Relaxed structures from a DFT study of interstitial Cu at the Σ13 (510)[001] symmetric tilt grain boundary in diamond-cubic Si

They can include metastable forms and reference structures, such as a clean host or a free molecule. Learned potentials proposed many of the starting structures, and made any amorphous part.

A periodic cell (CuSi232, charge +1), relaxed in r2SCAN:
233
Lattice="10.8885 0 0 5.4442 13.8801 0 0 0 31.4618" pbc="T T T"
Si 5.047 6.421 0.221
Si 10.491 6.421 0.221
Si 5.804 10.14 0.286
Si 11.248 10.14 0.287
Si 4.029 8.533 0.519
Si 9.473 8.533 0.52
Si 3.294 4.961 0.942
Si 8.738 4.96 0.943
Si 5.909 2.292 1.014
Si 11.353 2.291 1.016
Si 6.972 6.301 1.739
Si 12.416 6.302 1.738
Si 8.006 12.913 1.994
Si 13.45 12.912 1.994
Si 6.311 11.192 2.31
Si 11.754 11.192 2.311
Si 4.549 3.693 2.414
Si 9.993 3.693 2.415
Si 8.405 8.021 2.612
Si 13.849 8.021 2.611
Si 1.585 1.039 2.75
Si 7.03 1.039 2.748
Si 9.878 12.28 3.322
Si 15.323 12.279 3.32
Si 5.813 5.303 3.49
Si 11.257 5.305 3.488
Si 3.058 2.572 3.849
Si 8.502 2.571 3.85
Si 7.237 9.669 3.834
Si 12.68 9.669 3.834
Si 4.375 6.984 4.294
Si 9.82 6.984 4.296
Si 0.259 0.055 4.413
Si 5.703 0.056 4.412
Si 1.771 4.225 4.98
Si 7.213 4.222 4.983
Si 8.607 11.181 4.981
Si 14.053 11.18 4.978
Si 5.793 8.575 5.364
Si 11.238 8.575 5.366
Si 4.386 1.601 5.534
Si 9.83 1.599 5.535
Si 7.154 12.813 5.945
Si 12.602 12.815 5.94
Si 3.084 5.902 5.96
Si 8.528 5.899 5.96
Si 5.796 3.194 6.564
Si 11.239 3.196 6.558
Si 4.503 10.133 6.567
Si 9.948 10.133 6.568
Si 7.138 7.493 7
Si 12.584 7.495 7.003
Si 3.05 0.497 7.096
Si 8.493 0.497 7.099
Si 4.437 4.848 7.561
Si 9.88 4.845 7.562
Si 5.824 11.77 7.606
Si 11.276 11.772 7.598
Si 1.718 2.109 8.147
Si 8.546 9.051 8.111
Si 13.994 9.054 8.116
Si 7.16 2.104 8.157
Si 11.215 6.45 8.62
Si 5.774 6.45 8.621
Si 9.872 13.333 8.706
Si 15.303 13.329 8.718
Si 7.221 10.686 9.149
Si 3.075 3.758 9.153
Si 8.518 3.756 9.156
Si 12.67 10.692 9.15
Si 11.243 1.058 9.74
Si 5.806 1.048 9.758
Si 4.434 8.013 9.778
Si 9.87 8.008 9.774
Si 7.109 5.349 10.187
Si 12.547 5.345 10.185
Si 8.536 12.232 10.334
Si 13.944 12.261 10.359
Si 4.499 2.734 10.731
Si 9.935 2.728 10.74
Si 11.317 9.649 10.728
Si 5.894 9.636 10.751
Si 2.988 6.881 11.307
Si 8.427 6.889 11.314
Si 12.532 13.848 11.433
Si 7.157 13.871 11.356
Si 5.787 4.376 11.874
Si 11.222 4.378 11.874
Si 4.519 11.162 11.873
Si 9.953 11.151 11.895
Si 8.529 1.649 12.229
Si 3.106 1.664 12.233
Si 7.158 8.542 12.415
Si 12.566 8.521 12.374
Si 4.301 5.891 12.979
Si 9.748 5.903 12.981
Si 5.726 12.918 13.03
Si 11.112 12.807 13.11
Si 1.82 3.255 13.31
Si 7.271 3.256 13.318
Si 9.035 9.628 13.424
Si 14.449 9.572 13.392
Si 5.29 7.889 13.742
Si 10.724 7.905 13.747
Si 4.251 0.654 13.983
Si 9.686 0.67 13.993
Cu 4.887 11.294 14.434
Si 3.188 4.641 14.722
Si 8.632 4.652 14.722
Si 6.02 1.983 14.788
Si 11.455 1.997 14.792
Si 12.143 12.308 15.22
Si 6.845 12.303 15.274
Si 7.764 0.516 15.52
Si 2.335 0.566 15.511
Si 13.83 10.64 15.482
Si 8.562 10.653 15.469
Si 5.087 3.733 16.025
Si 10.525 3.742 16.031
Si 5.844 7.448 15.958
Si 11.275 7.432 15.96
Si 6.863 5.339 16.259
Si 12.311 5.333 16.261
Si 7.6 8.902 16.68
Si 13.027 8.863 16.723
Si 5.012 11.594 16.834
Si 10.425 11.583 16.777
Si 3.934 7.556 17.489
Si 9.361 7.563 17.485
Si 2.884 0.968 17.739
Si 8.324 0.975 17.732
Si 4.581 2.686 18.053
Si 10.025 2.686 18.053
Si 6.37 10.16 18.175
Si 11.787 10.179 18.169
Si 2.484 5.846 18.359
Si 7.925 5.848 18.358
Si 9.299 12.84 18.499
Si 14.723 12.854 18.511
Si 1.01 1.598 19.064
Si 6.453 1.6 19.066
Si 5.079 8.566 19.242
Si 10.517 8.567 19.237
Si 3.656 4.204 19.582
Si 9.098 4.205 19.58
Si 7.84 11.305 19.608
Si 13.274 11.3 19.605
Si 6.517 6.887 20.047
Si 11.96 6.891 20.043
Si 10.631 13.823 20.159
Si 16.077 13.824 20.162
Si 2.281 2.694 20.726
Si 7.726 2.695 20.727
Si 9.125 9.651 20.737
Si 14.568 9.653 20.734
Si 5.096 5.299 21.115
Si 10.54 5.301 21.112
Si 6.503 12.277 21.285
Si 11.945 12.278 21.285
Si 3.735 1.063 21.692
Si 9.178 1.064 21.693
Si 7.806 7.974 21.711
Si 13.251 7.975 21.709
Si 6.387 3.742 22.316
Si 11.83 3.743 22.314
Si 5.095 10.684 22.315
Si 10.54 10.683 22.316
Si 3.751 6.382 22.75
Si 9.196 6.382 22.751
Si 7.84 13.381 22.847
Si 13.284 13.381 22.848
Si 6.455 9.033 23.311
Si 11.901 9.033 23.312
Si 5.063 2.105 23.353
Si 10.508 2.106 23.353
Si 2.341 4.824 23.861
Si 7.786 4.823 23.861
Si 9.175 11.776 23.905
Si 14.62 11.776 23.905
Si 5.118 7.429 24.367
Si 10.563 7.429 24.367
Si 1.028 0.547 24.464
Si 6.472 0.547 24.464
Si 3.664 3.187 24.898
Si 9.108 3.187 24.898
Si 7.817 10.125 24.904
Si 13.262 10.125 24.904
Si 6.458 5.867 25.521
Si 11.902 5.867 25.522
Si 5.084 12.834 25.505
Si 10.528 12.834 25.506
Si 3.784 8.533 25.932
Si 9.229 8.533 25.931
Si 2.375 1.629 26.1
Si 7.819 1.629 26.1
Si 5.004 4.235 26.485
Si 10.449 4.235 26.485
Si 6.399 11.156 26.483
Si 11.843 11.156 26.483
Si 7.909 6.99 27.052
Si 13.353 6.99 27.053
Si 3.793 0.038 27.17
Si 9.237 0.038 27.17
Si 6.376 2.724 27.631
Si 11.82 2.724 27.631
Si 5.11 9.506 27.617
Si 10.554 9.506 27.616
Si 7.798 12.239 27.976
Si 13.242 12.239 27.976
Si 3.734 5.334 28.144
Si 9.178 5.334 28.144
Si 6.584 7.974 28.716
Si 12.028 7.974 28.716
Si 5.207 1.078 28.853
Si 10.651 1.078 28.854
Si 9.064 10.63 29.051
Si 14.508 10.63 29.051
Si 1.857 4.248 29.154
Si 7.302 4.248 29.154
Si 5.607 5.969 29.471
Si 11.05 5.969 29.471
Si 6.639 13.239 29.726
Si 12.084 13.239 29.726
Si 7.703 9.23 30.45
Si 13.147 9.23 30.45
Si 4.873 11.899 30.523
Si 10.317 11.899 30.523
Si 4.139 1.592 30.945
Si 9.583 1.592 30.946
Si 2.365 3.2 31.179
Si 7.809 3.2 31.179
Si 8.565 13.361 31.243
Si 14.009 13.361 31.243

A periodic cell (CuSi232, charge +1), relaxed in r2SCAN:
233
Lattice="10.8885 0 0 5.4442 13.8801 0 0 0 31.4618" pbc="T T T"
Si 5.051 6.418 0.181
Si 10.495 6.418 0.181
Si 5.806 10.137 0.245
Si 11.251 10.137 0.244
Si 4.032 8.529 0.478
Si 9.477 8.529 0.478
Si 3.298 4.956 0.901
Si 8.743 4.956 0.901
Si 5.913 2.287 0.974
Si 11.357 2.287 0.974
Si 6.976 6.296 1.698
Si 12.421 6.296 1.698
Si 8.009 12.906 1.953
Si 13.454 12.906 1.953
Si 6.314 11.186 2.27
Si 11.758 11.185 2.269
Si 4.552 3.687 2.373
Si 9.996 3.687 2.373
Si 8.409 8.015 2.57
Si 13.853 8.015 2.57
Si 1.588 1.032 2.708
Si 7.033 1.032 2.707
Si 9.882 12.272 3.279
Si 15.326 12.272 3.28
Si 5.818 5.296 3.448
Si 11.262 5.297 3.448
Si 3.062 2.564 3.807
Si 8.506 2.564 3.807
Si 7.24 9.662 3.793
Si 12.684 9.662 3.793
Si 4.379 6.976 4.253
Si 9.824 6.976 4.253
Si 0.263 0.048 4.371
Si 5.707 0.048 4.371
Si 1.774 4.214 4.94
Si 7.218 4.214 4.941
Si 8.611 11.173 4.939
Si 14.056 11.173 4.938
Si 5.797 8.566 5.323
Si 11.241 8.567 5.323
Si 4.388 1.591 5.492
Si 9.832 1.591 5.493
Si 3.088 5.892 5.918
Si 8.533 5.891 5.918
Si 7.159 12.806 5.902
Si 12.603 12.805 5.902
Si 5.799 3.183 6.52
Si 11.244 3.183 6.52
Si 4.508 10.125 6.525
Si 9.952 10.125 6.526
Si 7.145 7.485 6.959
Si 12.588 7.486 6.959
Si 3.054 0.488 7.056
Si 8.497 0.487 7.056
Si 4.441 4.835 7.519
Si 9.886 4.834 7.518
Si 5.83 11.762 7.562
Si 11.275 11.762 7.563
Si 1.717 2.092 8.112
Si 7.16 2.092 8.112
Si 8.553 9.044 8.071
Si 13.997 9.045 8.071
Si 5.777 6.439 8.576
Si 11.22 6.44 8.576
Si 9.866 13.321 8.673
Si 15.309 13.321 8.673
Si 3.077 3.743 9.109
Si 8.521 3.742 9.108
Si 7.23 10.681 9.108
Si 12.675 10.682 9.109
Si 5.81 1.034 9.715
Si 11.255 1.033 9.713
Si 4.439 8.003 9.73
Si 9.882 8.002 9.731
Si 7.115 5.337 10.138
Si 12.558 5.336 10.139
Si 8.52 12.239 10.309
Si 13.964 12.24 10.311
Si 4.492 2.712 10.69
Si 9.936 2.71 10.687
Si 5.89 9.634 10.697
Si 11.335 9.633 10.697
Si 2.984 6.884 11.261
Si 8.43 6.882 11.264
Si 7.1 13.827 11.377
Si 12.545 13.831 11.381
Si 5.787 4.36 11.818
Si 11.222 4.365 11.815
Si 4.518 11.145 11.843
Si 9.961 11.143 11.841
Si 3.094 1.626 12.182
Si 8.544 1.627 12.187
Si 7.163 8.539 12.357
Si 12.607 8.538 12.36
Si 4.337 5.914 12.913
Si 9.762 5.9 12.925
Si 5.692 12.788 13.066
Si 11.132 12.786 13.065
Si 1.802 3.22 13.249
Si 7.274 3.239 13.255
Si 9.035 9.626 13.37
Si 14.48 9.626 13.37
Si 5.293 7.915 13.692
Si 10.732 7.908 13.684
Si 4.238 0.616 13.934
Si 9.7 0.623 13.939
Si 8.636 4.643 14.647
Si 3.161 4.654 14.589
Si 6.035 1.922 14.7
Si 11.461 1.962 14.744
Si 6.753 12.278 15.165
Si 12.194 12.273 15.163
Si 8.529 10.672 15.398
Si 13.979 10.681 15.393
Si 2.329 0.507 15.466
Si 7.786 0.492 15.464
Si 5.231 3.699 15.941
Si 5.851 7.456 15.903
Si 11.28 7.505 15.912
Si 10.498 3.712 15.955
Si 6.918 5.367 16.203
Si 12.215 5.363 16.151
Si 7.596 8.923 16.636
Si 13.049 8.936 16.632
Si 4.984 11.591 16.702
Si 10.428 11.581 16.702
Cu 3.289 4.36 16.988
Si 3.929 7.608 17.43
Si 9.365 7.593 17.44
Si 2.881 0.948 17.682
Si 8.336 0.964 17.677
Si 4.609 2.632 18.031
Si 10.025 2.686 18
Si 6.344 10.194 18.106
Si 11.795 10.194 18.114
Si 7.948 5.866 18.313
Si 2.443 5.977 18.395
Si 9.315 12.83 18.445
Si 14.756 12.841 18.443
Si 1.013 1.6 19.009
Si 6.493 1.58 19.049
Si 5.086 8.587 19.194
Si 10.509 8.603 19.191
Si 9.106 4.209 19.529
Si 13.282 11.316 19.549
Si 3.652 4.22 19.551
Si 7.828 11.315 19.55
Si 6.527 6.906 19.99
Si 11.902 6.929 20.069
Si 10.627 13.819 20.116
Si 16.077 13.827 20.11
Si 2.277 2.694 20.673
Si 7.743 2.707 20.695
Si 9.116 9.672 20.692
Si 14.568 9.665 20.684
Si 5.116 5.319 21.065
Si 10.523 5.29 21.09
Si 6.506 12.287 21.237
Si 11.956 12.282 21.239
Si 3.737 1.07 21.646
Si 9.189 1.065 21.65
Si 7.809 7.986 21.666
Si 13.26 7.995 21.684
Si 6.389 3.749 22.274
Si 11.838 3.743 22.275
Si 5.097 10.693 22.268
Si 10.541 10.695 22.27
Si 3.756 6.386 22.706
Si 9.187 6.39 22.718
Si 7.841 13.388 22.802
Si 13.288 13.387 22.804
Si 5.066 2.111 23.308
Si 10.513 2.108 23.313
Si 6.455 9.041 23.267
Si 11.897 9.046 23.277
Si 2.347 4.827 23.819
Si 7.783 4.829 23.826
Si 9.178 11.784 23.862
Si 14.623 11.781 23.862
Si 5.123 7.434 24.324
Si 10.565 7.434 24.328
Si 1.032 0.549 24.424
Si 6.476 0.552 24.42
Si 3.668 3.19 24.856
Si 9.111 3.19 24.856
Si 7.82 10.131 24.859
Si 13.264 10.133 24.866
Si 6.457 5.872 25.484
Si 11.905 5.87 25.479
Si 5.087 12.836 25.464
Si 10.531 12.839 25.463
Si 3.785 8.536 25.889
Si 9.229 8.538 25.89
Si 2.378 1.631 26.059
Si 7.822 1.631 26.058
Si 5.007 4.237 26.445
Si 10.452 4.238 26.443
Si 6.402 11.158 26.441
Si 11.844 11.162 26.444
Si 7.912 6.993 27.012
Si 13.356 6.992 27.011
Si 3.796 0.041 27.129
Si 9.24 0.04 27.128
Si 6.379 2.725 27.589
Si 11.823 2.726 27.589
Si 5.114 9.507 27.574
Si 10.557 9.509 27.575
Si 7.802 12.24 27.934
Si 13.246 12.241 27.935
Si 3.736 5.335 28.104
Si 9.181 5.336 28.102
Si 6.586 7.975 28.676
Si 12.03 7.975 28.674
Si 5.211 1.078 28.813
Si 10.654 1.078 28.812
Si 9.066 10.63 29.009
Si 14.511 10.63 29.008
Si 1.86 4.248 29.113
Si 7.306 4.248 29.113
Si 5.61 5.969 29.43
Si 11.054 5.969 29.43
Si 6.643 13.238 29.684
Si 12.088 13.238 29.686
Si 7.706 9.229 30.409
Si 13.151 9.228 30.408
Si 4.877 11.897 30.48
Si 10.321 11.898 30.481
Si 4.142 1.589 30.904
Si 9.586 1.589 30.904
Si 2.367 3.197 31.137
Si 7.812 3.197 31.137
Si 8.568 13.358 31.202
Si 14.013 13.358 31.203

A periodic cell (CuSi232, charge +1), relaxed in r2SCAN:
233
Lattice="10.8885 0 0 5.4442 13.8801 0 0 0 31.4618" pbc="T T T"
Si 5.081 6.437 0.218
Si 10.525 6.437 0.218
Si 5.837 10.156 0.283
Si 11.281 10.157 0.282
Si 4.063 8.548 0.516
Si 9.507 8.548 0.516
Si 3.328 4.976 0.939
Si 8.773 4.976 0.939
Si 5.943 2.306 1.012
Si 11.387 2.306 1.011
Si 7.006 6.315 1.735
Si 12.45 6.315 1.736
Si 8.039 12.926 1.991
Si 13.484 12.926 1.992
Si 6.344 11.205 2.308
Si 11.788 11.206 2.307
Si 4.581 3.707 2.411
Si 10.026 3.706 2.411
Si 8.438 8.035 2.608
Si 13.883 8.035 2.608
Si 1.617 1.051 2.745
Si 7.062 1.051 2.746
Si 9.912 12.291 3.318
Si 15.356 12.29 3.319
Si 5.847 5.316 3.485
Si 11.29 5.316 3.486
Si 3.09 2.583 3.845
Si 8.535 2.583 3.846
Si 7.269 9.681 3.832
Si 12.713 9.682 3.83
Si 4.408 6.996 4.291
Si 9.852 6.996 4.291
Si 0.292 0.067 4.41
Si 5.737 0.067 4.41
Si 1.802 4.234 4.978
Si 7.246 4.234 4.978
Si 8.641 11.193 4.977
Si 14.085 11.191 4.979
Si 5.826 8.586 5.363
Si 11.27 8.588 5.36
Si 4.416 1.611 5.529
Si 9.862 1.611 5.531
Si 7.188 12.825 5.941
Si 12.633 12.825 5.941
Si 3.116 5.912 5.956
Si 8.56 5.912 5.956
Si 5.826 3.204 6.556
Si 11.273 3.203 6.559
Si 4.537 10.143 6.567
Si 9.981 10.145 6.564
Si 7.172 7.505 6.999
Si 12.617 7.508 6.995
Si 3.083 0.507 7.095
Si 8.527 0.507 7.096
Si 4.469 4.855 7.556
Si 9.913 4.855 7.556
Si 5.86 11.781 7.601
Si 11.305 11.781 7.601
Si 7.187 2.111 8.147
Si 8.581 9.065 8.11
Si 14.025 9.062 8.115
Si 1.748 2.112 8.15
Si 5.803 6.459 8.616
Si 11.248 6.464 8.609
Si 9.896 13.34 8.711
Si 15.341 13.341 8.713
Si 3.107 3.764 9.147
Si 8.545 3.762 9.143
Si 7.258 10.702 9.149
Si 12.703 10.702 9.15
Si 5.84 1.053 9.752
Si 11.287 1.054 9.752
Si 4.467 8.019 9.778
Si 9.911 8.024 9.77
Si 7.142 5.358 10.178
Si 12.585 5.36 10.168
Si 8.552 12.259 10.349
Si 13.996 12.261 10.351
Si 4.524 2.73 10.726
Si 9.96 2.729 10.72
Si 5.918 9.655 10.738
Si 11.364 9.652 10.739
Si 3.009 6.893 11.312
Si 8.456 6.904 11.301
Si 7.137 13.853 11.418
Si 12.579 13.854 11.418
Si 11.235 4.395 11.834
Si 5.824 4.369 11.86
Si 4.546 11.164 11.885
Si 9.99 11.164 11.883
Si 3.127 1.656 12.227
Si 8.575 1.65 12.229
Si 7.188 8.556 12.398
Si 12.633 8.555 12.402
Si 4.365 5.906 12.958
Si 9.786 5.926 12.962
Si 5.721 12.815 13.1
Si 11.172 12.806 13.101
Si 1.826 3.269 13.263
Si 7.315 3.265 13.304
Si 9.062 9.647 13.412
Si 14.51 9.64 13.409
Si 5.316 7.92 13.729
Si 10.761 7.926 13.733
Si 9.728 0.641 13.979
Si 4.302 0.658 13.972
Si 3.165 4.68 14.685
Si 8.675 4.67 14.698
Si 6.092 1.974 14.781
Si 11.488 2.005 14.76
Si 6.763 12.287 15.203
Si 12.235 12.293 15.197
Si 8.566 10.702 15.44
Si 14.007 10.685 15.437
Si 2.369 0.517 15.485
Si 7.826 0.51 15.506
Si 5.872 7.5 15.945
Si 10.559 3.751 16.011
Si 11.313 7.484 15.95
Cu 3.138 2.744 16.147
Si 5.265 3.748 16.051
Si 6.949 5.427 16.248
Si 12.328 5.363 16.262
Si 13.074 8.935 16.672
Si 7.631 8.951 16.673
Si 10.471 11.604 16.733
Si 5.007 11.602 16.753
Si 3.954 7.602 17.472
Si 9.398 7.612 17.475
Si 8.371 0.977 17.72
Si 2.885 0.967 17.771
Si 10.049 2.709 18.039
Si 4.662 2.736 18.107
Si 11.826 10.207 18.148
Si 6.377 10.21 18.15
Si 2.52 5.888 18.351
Si 7.974 5.895 18.364
Si 9.371 12.849 18.48
Si 14.787 12.858 18.491
Si 1.022 1.632 19.079
Si 6.514 1.583 19.075
Si 5.111 8.6 19.227
Si 10.558 8.604 19.228
Si 9.136 4.232 19.57
Si 3.686 4.255 19.592
Si 7.865 11.337 19.584
Si 13.312 11.327 19.589
Si 6.55 6.926 20.04
Si 11.992 6.921 20.036
Si 10.667 13.835 20.165
Si 16.103 13.841 20.163
Si 2.32 2.724 20.724
Si 7.765 2.723 20.723
Si 9.159 9.686 20.721
Si 14.602 9.679 20.723
Si 5.137 5.337 21.119
Si 10.577 5.326 21.105
Si 6.544 12.303 21.278
Si 11.989 12.291 21.281
Si 3.77 1.087 21.688
Si 9.212 1.087 21.692
Si 7.843 8.008 21.703
Si 13.286 8.002 21.703
Si 6.422 3.768 22.311
Si 11.866 3.77 22.312
Si 5.131 10.709 22.304
Si 10.573 10.706 22.31
Si 9.231 6.409 22.741
Si 3.785 6.412 22.751
Si 7.877 13.405 22.845
Si 13.318 13.404 22.845
Si 5.1 2.13 23.348
Si 10.545 2.131 23.349
Si 6.491 9.06 23.306
Si 11.934 9.056 23.306
Si 2.378 4.849 23.859
Si 7.823 4.85 23.855
Si 9.213 11.8 23.901
Si 14.658 11.799 23.898
Si 5.155 7.456 24.365
Si 10.598 7.451 24.362
Si 1.064 0.57 24.461
Si 6.507 0.57 24.461
Si 3.699 3.21 24.894
Si 9.144 3.211 24.894
Si 7.852 10.149 24.899
Si 13.297 10.149 24.897
Si 6.493 5.89 25.517
Si 11.936 5.89 25.519
Si 5.12 12.856 25.501
Si 10.563 12.856 25.503
Si 3.819 8.557 25.928
Si 9.263 8.555 25.926
Si 2.41 1.651 26.097
Si 7.855 1.651 26.096
Si 5.041 4.257 26.481
Si 10.485 4.257 26.482
Si 6.434 11.178 26.48
Si 11.879 11.178 26.479
Si 7.945 7.011 27.048
Si 13.389 7.012 27.049
Si 3.828 0.059 27.167
Si 9.272 0.059 27.166
Si 6.411 2.745 27.627
Si 11.855 2.744 27.627
Si 5.146 9.528 27.613
Si 10.59 9.527 27.611
Si 7.834 12.259 27.973
Si 13.278 12.259 27.972
Si 3.769 5.354 28.14
Si 9.213 5.355 28.141
Si 6.618 7.994 28.712
Si 12.062 7.994 28.712
Si 10.686 1.097 28.85
Si 5.242 1.097 28.85
Si 9.099 10.648 29.046
Si 14.543 10.649 29.047
Si 1.893 4.268 29.15
Si 7.337 4.268 29.15
Si 5.641 5.988 29.467
Si 11.086 5.988 29.467
Si 6.674 13.257 29.723
Si 12.119 13.257 29.723
Si 7.738 9.248 30.446
Si 13.182 9.248 30.446
Si 4.908 11.917 30.52
Si 10.352 11.916 30.519
Si 4.173 1.608 30.942
Si 9.617 1.608 30.942
Si 2.398 3.216 31.175
Si 7.842 3.216 31.175
Si 8.599 13.377 31.24
Si 14.044 13.377 31.241

A periodic cell (CuSi232, charge +1), relaxed in r2SCAN:
233
Lattice="10.8885 0 0 5.4442 13.8801 0 0 0 31.4618" pbc="T T T"
Si 5.05 6.456 0.202
Si 10.494 6.457 0.202
Si 5.806 10.176 0.267
Si 11.25 10.176 0.267
Si 4.032 8.567 0.5
Si 9.476 8.568 0.5
Si 3.297 4.996 0.923
Si 8.741 4.996 0.922
Si 5.912 2.327 0.996
Si 11.356 2.327 0.995
Si 6.975 6.336 1.719
Si 12.42 6.337 1.72
Si 8.009 12.948 1.975
Si 13.453 12.949 1.975
Si 6.313 11.228 2.292
Si 11.758 11.229 2.291
Si 4.551 3.729 2.396
Si 9.996 3.729 2.395
Si 8.408 8.057 2.592
Si 13.853 8.057 2.592
Si 1.589 1.075 2.729
Si 7.033 1.075 2.731
Si 9.883 12.316 3.302
Si 15.326 12.317 3.302
Si 5.817 5.339 3.47
Si 11.26 5.339 3.47
Si 3.061 2.607 3.831
Si 8.506 2.608 3.831
Si 7.241 9.706 3.816
Si 12.685 9.707 3.814
Si 4.38 7.02 4.276
Si 9.823 7.02 4.276
Si 0.263 0.093 4.394
Si 5.707 0.092 4.395
Si 1.773 4.259 4.964
Si 7.218 4.26 4.964
Si 8.612 11.219 4.961
Si 14.055 11.22 4.961
Si 5.798 8.612 5.347
Si 11.241 8.614 5.344
Si 4.39 1.637 5.516
Si 9.834 1.638 5.517
Si 3.089 5.937 5.94
Si 8.532 5.939 5.942
Si 7.161 12.854 5.924
Si 12.604 12.852 5.927
Si 5.801 3.23 6.545
Si 11.244 3.23 6.546
Si 4.511 10.174 6.547
Si 9.954 10.174 6.549
Si 7.146 7.534 6.985
Si 12.591 7.534 6.978
Si 3.055 0.536 7.082
Si 8.499 0.536 7.082
Si 4.441 4.882 7.542
Si 9.883 4.882 7.544
Si 5.832 11.814 7.583
Si 11.275 11.812 7.588
Si 1.72 2.142 8.139
Si 7.163 2.14 8.139
Si 8.555 9.096 8.097
Si 13.996 9.095 8.089
Si 5.777 6.486 8.599
Si 11.223 6.489 8.593
Si 9.869 13.374 8.701
Si 15.314 13.373 8.698
Si 3.081 3.793 9.137
Si 8.522 3.791 9.139
Si 7.236 10.742 9.13
Si 12.677 10.732 9.132
Si 5.815 1.086 9.744
Si 11.259 1.086 9.742
Si 4.441 8.055 9.747
Si 9.89 8.053 9.751
Si 7.11 5.385 10.168
Si 12.556 5.387 10.159
Si 8.524 12.298 10.342
Si 13.965 12.293 10.332
Si 4.496 2.764 10.722
Si 9.941 2.76 10.719
Si 5.887 9.694 10.709
Si 11.337 9.687 10.723
Si 2.976 6.945 11.274
Si 8.444 6.92 11.279
Si 1.661 0.012 11.415
Si 7.105 0 11.409
Si 11.223 4.425 11.842
Si 5.803 4.395 11.864
Si 4.524 11.207 11.863
Si 9.969 11.2 11.87
Si 3.106 1.69 12.228
Si 8.548 1.675 12.216
Si 7.203 8.607 12.339
Si 12.607 8.591 12.387
Si 4.322 5.963 12.913
Si 9.756 5.944 12.957
Si 5.696 12.846 13.095
Si 11.14 12.84 13.096
Si 1.814 3.302 13.28
Si 7.283 3.276 13.303
Si 9.055 9.675 13.4
Si 14.483 9.689 13.393
Si 10.738 7.944 13.716
Si 5.33 7.989 13.665
Si 4.26 0.676 13.976
Si 9.708 0.682 13.969
Si 8.655 4.671 14.691
Si 6.036 2.001 14.774
Si 11.478 2.02 14.773
Si 3.199 4.623 14.752
Cu 3.764 6.871 15.201
Si 6.754 12.331 15.191
Si 12.204 12.325 15.193
Si 8.541 10.736 15.417
Si 13.978 10.715 15.432
Si 7.791 0.549 15.498
Si 2.338 0.557 15.496
Si 5.964 7.491 15.896
Si 11.277 7.48 15.933
Si 5.125 3.749 16.023
Si 10.524 3.753 16.006
Si 6.907 5.358 16.233
Si 12.286 5.366 16.283
Si 13.024 8.951 16.644
Si 7.633 8.996 16.679
Si 4.984 11.635 16.728
Si 10.434 11.633 16.729
Si 3.856 7.578 17.492
Si 9.365 7.606 17.464
Si 2.887 1.001 17.712
Si 8.328 0.998 17.716
Si 4.583 2.718 18.045
Si 10.026 2.713 18.038
Si 6.341 10.241 18.129
Si 11.778 10.223 18.135
Si 7.939 5.885 18.338
Si 2.441 5.874 18.392
Si 9.308 12.876 18.469
Si 14.751 12.875 18.471
Si 1.016 1.629 19.044
Si 6.458 1.629 19.05
Si 5.101 8.604 19.186
Si 10.52 8.61 19.215
Si 3.653 4.233 19.574
Si 9.103 4.237 19.562
Si 7.835 11.347 19.576
Si 13.28 11.337 19.566
Si 6.517 6.917 20.014
Si 11.934 6.927 20.054
Si 10.632 13.852 20.138
Si 16.076 13.856 20.137
Si 2.28 2.72 20.713
Si 7.727 2.729 20.707
Si 9.119 9.692 20.706
Si 14.566 9.674 20.684
Si 5.096 5.335 21.096
Si 10.527 5.328 21.11
Si 6.505 12.312 21.26
Si 11.952 12.307 21.256
Si 3.737 1.091 21.673
Si 9.182 1.097 21.67
Si 7.803 8.012 21.682
Si 13.252 8.011 21.692
Si 6.387 3.776 22.296
Si 11.831 3.773 22.3
Si 5.095 10.71 22.274
Si 10.54 10.719 22.288
Si 3.751 6.417 22.732
Si 9.184 6.416 22.736
Si 7.84 13.412 22.828
Si 13.286 13.413 22.821
Si 5.064 2.138 23.331
Si 10.508 2.137 23.334
Si 6.454 9.067 23.286
Si 11.9 9.071 23.29
Si 2.343 4.857 23.842
Si 7.78 4.857 23.847
Si 9.178 11.808 23.883
Si 14.621 11.804 23.872
Si 5.12 7.464 24.347
Si 10.563 7.464 24.344
Si 1.029 0.579 24.444
Si 6.474 0.579 24.441
Si 3.666 3.219 24.878
Si 9.108 3.22 24.879
Si 7.818 10.158 24.879
Si 13.262 10.161 24.882
Si 6.455 5.901 25.506
Si 11.902 5.902 25.5
Si 5.084 12.862 25.478
Si 10.529 12.867 25.484
Si 3.784 8.569 25.91
Si 9.229 8.567 25.91
Si 2.375 1.661 26.08
Si 7.819 1.66 26.078
Si 5.004 4.268 26.467
Si 10.45 4.269 26.465
Si 6.4 11.188 26.461
Si 11.845 11.191 26.463
Si 7.911 7.024 27.033
Si 13.354 7.024 27.032
Si 3.794 0.071 27.149
Si 9.239 0.069 27.145
Si 6.378 2.757 27.61
Si 11.822 2.758 27.61
Si 5.112 9.54 27.596
Si 10.556 9.54 27.595
Si 7.8 12.272 27.954
Si 13.244 12.273 27.956
Si 3.734 5.368 28.125
Si 9.179 5.368 28.124
Si 6.585 8.009 28.697
Si 12.029 8.009 28.696
Si 5.208 1.112 28.833
Si 10.652 1.111 28.831
Si 9.066 10.664 29.03
Si 14.51 10.664 29.03
Si 1.858 4.282 29.134
Si 7.303 4.282 29.134
Si 5.608 6.003 29.451
Si 11.052 6.003 29.451
Si 6.642 13.272 29.705
Si 12.086 13.273 29.706
Si 7.705 9.264 30.431
Si 13.149 9.264 30.43
Si 4.875 11.934 30.502
Si 10.319 11.934 30.502
Si 4.141 1.626 30.926
Si 9.586 1.626 30.924
Si 2.367 3.235 31.16
Si 7.811 3.235 31.159
Si 8.567 13.396 31.223
Si 14.011 13.396 31.223
